Relaxed crystal structures

CaCoO3 (Pnma), relaxed in r2SCAN:
{"group": "Pnma", "cell": {"a": 5.419, "b": 7.457, "c": 5.213}, "sites": [["Ca", "4c", 0.0537, 0.25, 0.4928], ["Co", "4a", 0, 0, 0], ["O", "4c", 0.4827, 0.25, 0.5755], ["O", "8d", 0.1895, 0.5358, 0.7236]]}

CaLaCoO4 (C2/m), relaxed in r2SCAN:
{"group": "C2/m", "cell": {"a": 12.036, "b": 5.32, "c": 5.293, "beta": 90.3}, "sites": [["Co", "2a", 0, 0, 0], ["Co", "2d", 0, 0.5, 0.5], ["La", "4i", 0.3583, 0, 0.0052], ["Ca", "4i", 0.863, 0, 0.495], ["O", "4i", 0.1623, 0, 0.9788], ["O", "4i", 0.6648, 0, 0.5203], ["O", "8j", 0.0097, 0.2499, 0.2498]]}

Ca2CoNbO6 (P21/c), relaxed in r2SCAN:
{"group": "P2_1/c", "cell": {"a": 5.349, "b": 5.412, "c": 9.268, "beta": 124.98}, "sites": [["Ca", "4e", 0.2399, 0.0399, 0.7483], ["Co", "2a", 0, 0, 0], ["Nb", "2d", 0.5, 0, 0.5], ["O", "4e", 0.1687, 0.2155, 0.4628], ["O", "4e", 0.2462, 0.7079, 0.4615], ["O", "4e", 0.3183, 0.0156, 0.2454]]}

Ba2CoNbO6 (Fm-3m), relaxed in r2SCAN:
{"group": "Fm-3m", "cell": {"a": 7.951}, "sites": [["Ba", "8c", 0.25, 0.25, 0.25], ["Co", "4a", 0, 0, 0], ["Nb", "4b", 0.5, 0.5, 0.5], ["O", "24e", 0.248, 0, 0]]}

CaCo3O5 (Cmcm), relaxed in r2SCAN:
{"group": "Cmcm", "cell": {"a": 2.95, "b": 9.784, "c": 11.968}, "sites": [["Ca", "4c", 0, 0.5232, 0.25], ["Co", "4a", 0, 0, 0], ["Co", "8f", 0, 0.2733, 0.1059], ["O", "4c", 0, 0.1954, 0.25], ["O", "8f", 0, 0.3457, 0.5514], ["O", "8f", 0, 0.1044, 0.6344]]}

CaCo2SbO6 (R3), relaxed in r2SCAN:
{"group": "R3", "cell": {"a": 5.173, "c": 14.526}, "sites": [["Ca", "3a", 0, 0, 0.637], ["Co", "3a", 0, 0, 0.3668], ["Co", "3a", 0, 0, 0.1649], ["Sb", "3a", 0, 0, 0.8442], ["O", "9b", 0.309, 0.0529, 0.2478], ["O", "9b", 0.6759, 0.9883, 0.763]]}

CaLaCoO4 (P4/mmm), relaxed in r2SCAN:
{"group": "P4/mmm", "cell": {"a": 3.767, "c": 11.937}, "sites": [["Co", "1a", 0, 0, 0], ["Co", "1d", 0.5, 0.5, 0.5], ["La", "2h", 0.5, 0.5, 0.1493], ["Ca", "2g", 0, 0, 0.3719], ["O", "2f", 0, 0.5, 0], ["O", "2e", 0, 0.5, 0.5], ["O", "2g", 0, 0, 0.1659], ["O", "2h", 0.5, 0.5, 0.3368]]}

CaLaCoO4 (P4/nmm), no spin, relaxed in r2SCAN:
{"group": "P4/nmm", "origin": 2, "cell": {"a": 3.73, "c": 12.247}, "sites": [["Co", "2c", 0.25, 0.25, 0.2682], ["La", "2c", 0.25, 0.25, 0.8819], ["Ca", "2c", 0.25, 0.25, 0.6013], ["O", "4f", 0.75, 0.25, 0.2531], ["O", "2c", 0.25, 0.25, 0.0835], ["O", "2c", 0.25, 0.25, 0.4186]]}

Ca2CoAlO5 (C2), relaxed in r2SCAN:
{"group": "C2", "cell": {"a": 15.329, "b": 5.226, "c": 5.562, "beta": 111.49}, "sites": [["Co", "2a", 0, 0, 0], ["Co", "2b", 0, 0.5002, 0.5], ["Ca", "4c", 0.1083, 0.4889, 0.1425], ["Ca", "4c", 0.3927, 0.4913, 0.4218], ["Al", "4c", 0.2527, 0.9508, 0.1754], ["O", "4c", 0.9849, 0.2493, 0.2402], ["O", "4c", 0.5147, 0.2458, 0.7657], ["O", "4c", 0.15, 0.0242, 0.2255], ["O", "4c", 0.3611, 0.014, 0.4209], ["O", "4c", 0.2497, 0.6152, 0.1073]]}

Ca2CoGaO5 (C2), relaxed in r2SCAN:
{"group": "C2", "cell": {"a": 15.575, "b": 5.253, "c": 5.569, "beta": 111.01}, "sites": [["Co", "2a", 0, -0.0012, 0], ["Co", "2b", 0, 0.5, 0.5], ["Ca", "4c", 0.1064, 0.4863, 0.1378], ["Ca", "4c", 0.3943, 0.4888, 0.4224], ["Ga", "4c", 0.2524, 0.9478, 0.1804], ["O", "4c", 0.9851, 0.2487, 0.2413], ["O", "4c", 0.5147, 0.2452, 0.7661], ["O", "4c", 0.1454, 0.0298, 0.2206], ["O", "4c", 0.364, 0.0211, 0.4282], ["O", "4c", 0.2498, 0.592, 0.1291]]}

CaCoO(AsO4) (P-1), relaxed in r2SCAN:
{"group": "P-1", "cell": {"a": 6.791, "b": 5.523, "c": 5.661, "alpha": 73.43, "beta": 104.4, "gamma": 78.78}, "sites": [["Co", "1h", 0.5, 0.5, 0.5], ["Co", "1g", 0, 0.5, 0.5], ["Ca", "2i", 0.2321, 0.1602, 0.1867], ["As", "2i", 0.744, 0.1841, 0.1701], ["O", "2i", 0.753, 0.5669, 0.5631], ["O", "2i", 0.9412, 0.9031, 0.251], ["O", "2i", 0.5812, 0.2231, 0.8752], ["O", "2i", 0.3972, 0.8256, 0.6213], ["O", "2i", 0.131, 0.5773, 0.8423]]}

CaCoO(AsO4) (P-1), no spin, relaxed in r2SCAN:
{"group": "P-1", "cell": {"a": 6.942, "b": 5.328, "c": 5.503, "alpha": 73.85, "beta": 106.43, "gamma": 77.94}, "sites": [["Co", "1h", 0.5, 0.5, 0.5], ["Co", "1g", 0, 0.5, 0.5], ["Ca", "2i", 0.2214, 0.1625, 0.185], ["As", "2i", 0.734, 0.1942, 0.1776], ["O", "2i", 0.7629, 0.5545, 0.5981], ["O", "2i", 0.9274, 0.8912, 0.2668], ["O", "2i", 0.5692, 0.2394, 0.8644], ["O", "2i", 0.408, 0.8062, 0.6169], ["O", "2i", 0.1309, 0.5748, 0.8206]]}
